Relaxed surfaces of InCuO2 (P63/mmc)

Miller indices refer to the conventional cell with roughly a = 3.3 Å, c = 11.6 Å. A slab's termination, or an adsorbate's site, needn't be the most stable one. Unless it was free, the lattice is the bulk crystal's, which may come from another functional.

A (10-10) slab (8 Cu, 8 In and 16 O atoms), relaxed in r2SCAN:
32
Lattice="3.3074 0 0 0 11.5447 0 0 0 24.8423" pbc="T T F"
O 0 6.829 7.194
O 0 10.489 7.194
Cu 0 8.659 7.284
In 1.654 5.977 8.136
In 1.654 11.34 8.136
O 0 1.049 8.994
O 0 4.723 8.994
Cu 0 2.886 9.052
O 1.654 6.825 10.113
O 1.654 10.492 10.113
Cu 1.654 8.659 10.163
In 0 0.063 10.983
In 0 5.709 10.983
O 1.654 1.064 11.962
Cu 1.654 2.886 12.01
O 1.654 4.708 11.962
Cu 0 8.659 12.832
O 0 6.837 12.881
O 0 10.48 12.881
In 1.654 5.835 13.859
In 1.654 11.482 13.859
O 0 1.053 14.729
Cu 0 2.886 14.679
O 0 4.72 14.729
O 1.654 6.821 15.849
Cu 1.654 8.659 15.79
O 1.654 10.496 15.849
In 0 0.205 16.706
In 0 5.567 16.706
O 1.654 1.056 17.648
Cu 1.654 2.886 17.558
O 1.654 4.716 17.648

A (10-12) slab (8 Cu, 8 In and 16 O atoms), relaxed in r2SCAN:
32
Lattice="3.3074 0 0 0 12.8879 0 0 0 24.5184" pbc="T T F"
O 2.934 0.346 7.645
O 1.707 6.591 8.087
Cu 2.46 2.069 8.209
In 0.08 5.392 8.506
O 1.901 3.813 8.699
In 1.363 12.313 8.663
Cu 1.604 8.3 8.778
O 1.527 10.03 9.421
O 3.098 12.172 10.078
O 0.083 5.302 10.651
Cu 3.218 0.901 10.86
In 1.708 3.9 10.92
In 3.224 10.24 10.889
O 0.034 2.607 11.411
Cu 0.069 6.932 11.524
O 0.042 8.614 12.253
O 1.609 10.879 12.273
Cu 1.582 12.561 13.002
O 1.617 3.998 13.115
In 3.25 2.705 13.606
In 1.734 9.253 13.637
Cu 1.74 5.704 13.666
O 1.567 1.303 13.875
O 1.86 7.321 14.447
O 0.124 9.462 15.104
Cu 0.047 11.193 15.747
O 3.056 2.792 15.827
In 0.288 7.18 15.862
In 1.571 1.213 16.019
Cu 2.497 4.536 16.317
O 3.251 0.014 16.439
O 2.024 6.259 16.881

A (10-17) slab (32 Cu, 32 In and 64 O atoms), relaxed in r2SCAN:
128
Lattice="6.6148 0 0 1.6537 23.1361 0 0 0 25.8472" pbc="T T F"
O 1.651 1.611 6.851
O 4.957 0.018 7.059
Cu 0.448 2.813 7.592
Cu 2.857 2.812 7.591
O 1.653 6.706 7.574
O 4.961 6.761 7.57
In 6.6 21.424 7.993
In 3.294 7.958 8.068
In 6.628 7.958 8.068
O 1.654 9.364 8.256
O 4.961 9.385 8.315
Cu 4.961 0.924 8.589
Cu 1.651 1.017 8.603
O 4.958 16.143 8.601
O 1.653 16.156 8.614
O 1.596 20.211 8.569
O 5.007 20.21 8.595
O 3.344 4.074 8.887
O 6.577 4.073 8.889
In 1.639 18.201 8.934
In 4.971 18.189 8.9
Cu 3.619 11.754 9.067
Cu 6.302 11.753 9.066
In 1.653 5.44 9.291
In 4.961 5.454 9.282
Cu 1.654 10.223 9.826
O 3.305 6.746 9.904
O 6.616 6.747 9.904
In 3.308 15.594 9.869
In 6.611 15.588 9.872
Cu 4.96 10.02 9.98
O 3.314 13.392 9.967
O 6.607 13.39 9.968
O 6.603 17.837 10.187
O 3.314 17.886 10.151
Cu 1.723 21.081 10.208
O 4.963 1.619 10.295
Cu 4.896 21.058 10.252
O 1.653 1.523 10.393
In 3.31 2.97 10.79
In 6.613 2.969 10.795
O 1.654 4.303 11.247
O 4.962 4.315 11.263
O 1.657 15.341 11.349
O 4.956 15.348 11.346
In 1.654 13.193 11.399
In 4.959 13.205 11.449
Cu 3.314 7.593 11.497
Cu 6.608 7.594 11.497
O 1.653 10.989 11.496
O 4.961 10.947 11.554
Cu 6.562 18.801 11.723
Cu 3.356 18.855 11.688
O 1.67 22.107 11.733
O 4.948 22.1 11.77
In 4.959 0.352 12.083
In 1.658 0.373 12.172
O 3.337 1.704 12.587
O 6.587 1.696 12.594
O 3.299 12.889 12.802
O 6.622 12.891 12.802
Cu 1.655 5.225 12.859
Cu 4.962 5.212 12.872
In 3.291 10.724 12.924
In 6.631 10.726 12.924
O 3.3 8.56 13.046
O 6.623 8.561 13.045
Cu 1.653 16.225 12.988
Cu 4.961 16.238 12.975
O 6.585 19.747 13.261
O 3.335 19.755 13.253
In 1.649 21.078 13.675
In 4.964 21.098 13.764
Cu 3.36 2.649 14.124
O 3.291 22.48 14.114
O 6.628 22.486 14.077
Cu 6.566 2.595 14.159
O 4.961 10.503 14.293
In 4.963 8.245 14.398
In 1.653 8.257 14.448
O 1.654 10.462 14.351
Cu 3.314 13.856 14.351
Cu 6.608 13.858 14.35
O 1.651 6.11 14.499
O 4.966 6.102 14.501
O 1.654 17.147 14.6
O 4.961 17.135 14.585
In 3.309 18.481 15.052
In 6.613 18.481 15.057
O 1.655 19.927 15.454
Cu 1.585 0.37 15.639
Cu 5.026 0.392 15.595
O 4.959 19.831 15.552
O 3.319 3.613 15.66
O 6.608 3.564 15.696
O 3.315 8.061 15.879
O 6.609 8.059 15.881
Cu 4.962 11.43 15.867
O 3.306 14.703 15.944
O 6.617 14.704 15.944
In 3.311 5.863 15.975
In 6.615 5.856 15.978
Cu 1.654 11.227 16.021
In 1.655 16.011 16.556
In 4.961 15.997 16.566
Cu 3.62 9.698 16.781
Cu 6.303 9.696 16.78
In 1.668 3.249 16.914
In 4.952 3.261 16.947
O 3.345 17.377 16.958
O 6.578 17.377 16.96
O 1.655 5.294 17.233
O 4.964 5.307 17.246
Cu 1.656 20.433 17.244
O 1.712 1.239 17.278
O 4.915 1.241 17.252
Cu 4.961 20.526 17.258
O 4.961 12.065 17.532
O 1.653 12.086 17.591
In 3.294 13.492 17.779
In 6.628 13.492 17.779
In 3.322 0.026 17.854
O 1.654 14.744 18.273
O 4.961 14.69 18.277
Cu 2.859 18.637 18.255
Cu 7.065 18.638 18.256
O 4.966 21.432 18.788
O 1.656 19.839 18.996

A (11-27) slab (18 Cu, 18 In and 36 O atoms), relaxed in r2SCAN with the first 27 atoms held:
72
Lattice="5.7285 0 0 2.8643 16.3487 0 0 0 25.1043" pbc="T T F"
O 3.819 0.139 10.673
Cu 0.955 2.602 10.8
O 3.819 5.064 10.928
In 5.729 14.57 11.092
O 4.774 7.728 11.257
Cu 1.91 10.19 11.384
O 4.774 12.653 11.512
In 5.729 5.811 11.676
O 3.819 15.317 11.841
Cu 3.819 1.431 11.968
O 0.955 3.893 12.095
In 2.864 13.399 12.26
O 1.91 6.557 12.425
Cu 4.774 9.02 12.552
O 7.638 11.482 12.679
In 2.864 4.64 12.844
O 6.683 14.146 13.009
Cu 0.955 0.26 13.136
O 3.819 2.722 13.263
In 5.729 12.229 13.428
O 4.774 5.386 13.593
Cu 1.91 7.849 13.72
O 4.774 10.311 13.847
In 5.729 3.469 14.012
O 3.819 12.975 14.177
Cu 6.683 15.438 14.304
O 0.955 1.551 14.431
O 0.727 3.575 7.268
O 3.024 11.661 7.844
In 5.444 2.018 7.918
O 4.754 0.006 7.987
O 3.474 2.46 8.419
Cu 4.202 13.134 8.394
Cu 0.893 4.767 8.567
O 3.903 7.745 8.56
In 3.334 9.781 8.555
In 2.855 0.514 8.805
O 5.375 10.147 8.928
O 4.747 14.851 9.097
Cu 7.774 12.471 9.152
In 5.8 8.175 9.414
O 0.98 1.231 9.559
Cu 3.531 3.725 9.695
O 6.714 6.247 9.71
In 2.839 15.695 9.817
O 1.994 8.921 10.071
Cu 5.202 11.418 10.211
In 2.926 6.965 10.362
O 7.576 13.816 10.384
In 2.945 11.052 14.647
O 1.844 4.206 14.75
Cu 5.109 6.663 14.89
O 2.058 9.097 15.097
In 2.813 2.314 15.289
O 6.8 11.757 15.311
Cu 3.377 14.22 15.475
O 3.758 0.382 15.611
In 5.824 9.89 15.682
O 4.718 3.135 16.018
Cu 2.072 5.551 15.973
O 5.246 7.986 16.161
In 5.658 1.164 16.282
Cu 6.625 13.182 16.485
O 4.007 10.68 16.599
Cu 4.215 4.868 16.733
In 3.261 8.293 16.702
O 3.218 15.516 16.742
O 1.837 1.559 17.121
In 5.26 15.858 17.089
O 3.053 6.324 17.299
Cu 4.492 12.431 17.251
O 5.6 13.971 17.781

A (11-27) slab (36 Cu, 36 In and 72 O atoms), relaxed in r2SCAN:
144
Lattice="11.4571 0 0 2.8643 16.3487 0 0 0 24.8499" pbc="T T F"
O 2.796 13.84 7.492
O 8.791 14.004 7.491
O 10.39 2.47 7.631
O 4.447 2.18 7.666
In 11.191 4.467 7.658
O 9.123 4.92 7.939
O 2.774 5.328 7.905
Cu 9.922 15.498 8.029
Cu 3.95 15.244 8.09
O 3.949 10 8.162
O 9.674 10.069 8.169
In 3.312 12.012 8.163
In 9.131 12.126 8.184
In 8.504 2.921 8.445
In 2.988 3.272 8.429
Cu 1.443 6.602 8.375
O 5.33 12.454 8.528
O 11.167 12.433 8.581
O 1.648 0.532 8.738
O 7.537 0.867 8.693
Cu 13.206 14.674 8.785
Cu 7.764 14.834 8.761
Cu 6.908 6.717 8.888
In 11.58 10.415 9.002
In 5.832 10.501 9.036
O 1.012 3.465 9.185
O 6.701 3.587 9.227
Cu 9.272 6.114 9.245
Cu 3.678 6.191 9.202
O 12.499 8.391 9.184
In 11.361 1.593 9.336
In 5.585 1.762 9.338
O 6.775 8.581 9.292
O 7.746 11.285 9.646
O 2.006 11.166 9.683
Cu 5.195 13.724 9.828
Cu 10.974 13.737 9.841
In 2.981 9.245 9.946
In 8.703 9.35 9.988
O 13.158 16.097 9.952
O 7.5 16.174 9.965
O 9.515 2.435 10.317
O 3.702 2.524 10.374
Cu 6.698 4.894 10.449
Cu 1.026 4.768 10.482
O 3.964 7.393 10.539
O 9.565 7.407 10.49
In 2.747 0.586 10.604
In 8.477 0.594 10.708
O 10.614 10.008 10.885
O 4.834 10.069 10.901
Cu 7.596 12.581 10.943
Cu 13.335 12.47 10.992
O 4.802 14.95 11.133
O 10.501 14.972 11.123
In 11.52 8.075 11.182
In 5.806 8.2 11.311
O 0.838 1.287 11.369
O 6.569 1.338 11.384
Cu 9.51 3.707 11.617
Cu 3.722 3.747 11.712
O 6.669 6.236 11.724
O 12.428 6.177 11.657
In 2.838 15.696 11.792
In 8.548 15.765 11.819
O 1.963 8.867 11.881
O 7.723 8.93 11.965
Cu 10.655 11.303 12.202
Cu 4.874 11.354 12.221
O 7.652 13.839 12.243
O 13.405 13.776 12.253
In 2.864 6.981 12.425
In 8.593 6.981 12.425
O 9.533 0.124 12.606
O 3.781 0.187 12.597
Cu 0.854 2.609 12.628
Cu 6.531 2.66 12.648
O 9.463 5.033 12.885
O 3.765 5.095 12.969
In 11.502 14.546 13.03
O 10.516 7.727 13.126
Cu 2.006 10.215 13.138
In 5.755 14.615 13.058
O 4.757 7.786 13.193
Cu 7.676 10.256 13.232
In 11.38 5.763 13.539
O 10.616 12.625 13.466
O 4.891 12.676 13.481
In 5.665 5.888 13.668
O 9.549 15.34 13.727
O 3.791 15.362 13.717
Cu 9.589 1.382 13.907
Cu 3.851 1.493 13.857
O 0.895 3.894 13.949
O 6.572 3.955 13.965
In 8.709 13.369 14.142
In 2.981 13.377 14.246
O 1.765 6.57 14.311
O 7.62 6.556 14.36
Cu 10.488 9.069 14.401
Cu 4.703 9.195 14.368
O 2.026 11.439 14.476
O 7.671 11.528 14.533
In 8.482 4.613 14.862
In 2.747 4.718 14.904
O 12.55 14.137 14.885
O 6.892 14.215 14.898
Cu 0.533 0.239 15.022
Cu 6.212 0.226 15.009
O 9.44 2.678 15.204
O 3.722 2.797 15.167
In 11.6 12.201 15.512
In 5.825 12.37 15.514
O 10.41 5.382 15.558
Cu 2.051 7.772 15.647
Cu 7.914 7.849 15.605
O 10.484 10.376 15.623
O 4.687 5.572 15.666
O 4.717 10.497 15.665
In 5.605 3.548 15.848
In 11.354 3.462 15.814
Cu 10.277 7.246 15.962
O 4.081 13.431 16.112
Cu 12.286 15.478 16.089
Cu 6.844 15.638 16.065
O 9.649 13.096 16.156
O 0.399 1.509 16.322
O 6.019 1.53 16.269
In 2.74 10.691 16.421
In 8.682 11.042 16.405
Cu 4.285 7.361 16.474
In 8.054 1.837 16.665
In 2.417 1.951 16.687
O 7.512 3.894 16.68
O 1.779 3.963 16.688
Cu 10.128 14.814 16.821
Cu 4.642 15.067 16.76
O 2.954 8.635 16.945
O 8.063 9.043 16.911
In 5.995 9.496 17.192
O 6.796 11.493 17.219
O 12.739 11.783 17.183
O 2.933 0.123 17.358
O 11.259 16.308 17.359

A (10-16) slab (14 Cu, 14 In and 28 O atoms), relaxed in r2SCAN:
56
Lattice="3.3074 0 0 0 20.7033 0 0 0 24.6137" pbc="T T F"
O 1.654 2.012 7.218
O 1.654 15.683 7.318
In 0 3.255 7.7
O 1.654 11.683 7.669
O 1.654 4.66 7.877
In 1.654 13.766 7.854
Cu 0 18.266 7.899
Cu 0 7.265 8.524
O 0 20.026 8.629
Cu 1.654 16.672 8.795
In 1.654 0.758 8.944
In 0 11.185 8.958
O 0 13.388 9.118
Cu 1.654 5.658 9.348
O 0 8.994 9.27
O 0 2.08 9.549
O 1.654 17.722 10.316
O 1.654 11.022 10.482
Cu 0 14.35 10.627
In 1.654 8.903 10.735
In 0 19.179 10.655
O 1.654 6.651 10.895
O 1.654 20.536 11.004
Cu 0 3.097 11.054
O 0 8.617 12.135
Cu 1.654 12.025 12.05
O 0 15.423 12.064
In 0 6.438 12.307
In 1.654 16.789 12.307
O 0 4.258 12.479
O 0 18.155 12.55
Cu 1.654 0.851 12.563
Cu 0 9.778 13.56
O 1.654 13.043 13.61
O 1.654 6.225 13.719
In 1.654 3.972 13.878
In 0 14.4 13.959
Cu 0 19.229 13.986
O 1.654 1.854 14.131
O 1.654 15.857 14.297
O 0 10.795 15.065
O 0 3.881 15.344
Cu 1.654 7.217 15.265
O 0 20.191 15.496
In 0 1.691 15.656
In 1.654 12.117 15.67
Cu 1.654 16.907 15.819
O 0 13.553 15.984
Cu 0 5.61 16.09
O 1.654 8.216 16.737
Cu 0 15.312 16.714
In 1.654 19.812 16.76
O 1.654 1.192 16.945
In 0 9.62 16.914
O 1.654 17.896 17.296
O 1.654 10.864 17.395

A (11-26) slab (18 Cu, 18 In and 36 O atoms), relaxed in r2SCAN:
72
Lattice="5.7285 0 0 0 15.2227 0 0 0 25.6273" pbc="T T F"
O 4.964 10.51 7.247
O 2.711 3.496 7.354
Cu 1.59 5.055 7.784
In 0.298 9.046 8.015
In 2.381 1.658 8.171
O 1.095 6.844 8.343
O 1.806 14.845 8.293
O 0.34 2.032 8.512
O 2.233 9.479 8.545
Cu 4.853 11.823 8.455
Cu 3.724 4.377 8.595
In 5.64 0.088 9.127
In 2.941 7.695 9.218
O 4.722 13.388 9.483
O 3.724 0.885 9.715
Cu 0.518 3.408 9.681
O 3.937 5.846 9.691
Cu 2.146 10.861 9.726
O 4.882 8.452 9.762
In 2.776 14.162 10.123
In 0.098 6.612 10.33
O 1.898 12.3 10.83
Cu 3.864 2.263 10.916
O 0.976 4.726 10.893
Cu 4.773 9.865 10.95
O 0.902 14.951 11.011
O 1.962 7.407 11.113
In 5.688 13.072 11.492
In 2.905 5.528 11.606
O 3.824 3.646 12.113
O 3.78 13.92 12.123
Cu 0.908 1.116 12.202
O 4.774 11.239 12.162
O 4.81 6.343 12.286
Cu 1.952 8.789 12.331
In 0 4.444 12.814
In 2.864 12.055 12.814
Cu 3.777 0.099 13.296
O 0.918 2.545 13.341
Cu 4.82 7.772 13.425
O 1.904 5.241 13.514
O 1.948 10.191 13.504
O 0.955 12.872 13.465
In 2.823 3.36 14.021
In 0.04 11.039 14.135
O 3.766 1.481 14.515
O 4.826 9.159 14.616
O 4.753 4.162 14.734
Cu 1.865 6.625 14.711
Cu 0.955 14.246 14.677
O 3.83 11.811 14.797
In 5.63 2.276 15.297
In 2.953 9.949 15.504
O 0.847 0.436 15.865
O 1.792 3.042 15.936
Cu 5.211 5.48 15.946
O 2.004 8.003 15.913
Cu 3.583 13.25 15.902
O 1.007 10.723 16.144
In 2.788 1.193 16.409
In 0.088 8.8 16.501
Cu 2.005 4.511 17.032
O 5.388 6.856 17.115
O 3.496 14.631 17.082
Cu 0.875 12.288 17.172
O 4.633 2.044 17.285
O 3.922 9.265 17.334
In 3.347 7.23 17.456
In 5.431 15.065 17.613
Cu 4.138 3.833 17.843
O 3.018 5.392 18.273
O 0.764 13.601 18.381

A (11-26) slab (18 Cu, 18 In and 36 O atoms), relaxed in r2SCAN:
72
Lattice="5.7285 0 0 0 15.2227 0 0 0 26.7573" pbc="T T F"
O 0.603 4.154 7.434
In 5.422 2.581 8.193
O 4.749 0.537 8.341
O 0.096 11.119 8.425
Cu 0.809 5.567 8.478
O 3.414 2.97 8.581
Cu 1.295 12.586 8.913
In 2.847 1.045 9.116
In 0.4 9.285 9.246
O 1.036 7.184 9.389
O 1.86 14.299 9.542
Cu 3.437 4.428 9.637
O 2.418 9.656 9.653
Cu 4.887 11.966 9.747
O 0.979 1.801 9.812
In 5.66 15.166 10.192
In 2.937 7.801 10.327
O 3.791 5.915 10.688
Cu 1.093 3.259 10.92
O 4.904 8.565 10.871
Cu 2.256 10.986 10.895
O 4.644 13.331 10.935
O 3.782 0.76 11.043
In 0.04 6.578 11.309
In 2.78 14.178 11.584
O 0.964 4.752 11.985
Cu 3.777 2.227 12.13
O 1.878 7.435 12.152
Cu 4.809 9.866 12.191
O 1.889 12.274 12.153
O 0.869 14.962 12.218
In 2.864 5.557 12.685
In 5.69 13.094 12.832
O 3.789 3.694 13.218
O 4.785 6.389 13.295
Cu 0.853 1.177 13.379
Cu 1.824 8.789 13.379
O 4.785 11.188 13.463
O 3.789 13.883 13.54
In 5.69 4.483 13.925
In 2.864 12.02 14.072
O 0.869 2.615 14.539
Cu 3.777 0.128 14.627
O 1.889 5.303 14.605
Cu 4.809 7.711 14.567
O 1.878 10.142 14.606
O 0.964 12.825 14.772
In 2.78 3.399 15.173
In 0.04 10.999 15.448
O 3.782 1.594 15.714
O 4.644 4.246 15.823
Cu 1.093 14.318 15.837
Cu 2.256 6.591 15.862
O 4.904 9.012 15.886
O 3.791 11.662 16.069
In 2.937 9.776 16.43
In 5.66 2.411 16.565
O 0.979 0.554 16.946
Cu 4.887 5.611 17.011
O 2.418 7.921 17.104
Cu 3.437 13.149 17.12
O 1.86 3.278 17.216
O 1.036 10.393 17.368
In 0.4 8.292 17.511
In 2.847 1.309 17.642
Cu 1.295 4.991 17.845
O 3.414 14.607 18.177
O 0.096 6.458 18.332
Cu 0.809 12.01 18.28
O 4.749 1.817 18.417
In 5.422 14.996 18.565
O 0.603 13.423 19.323
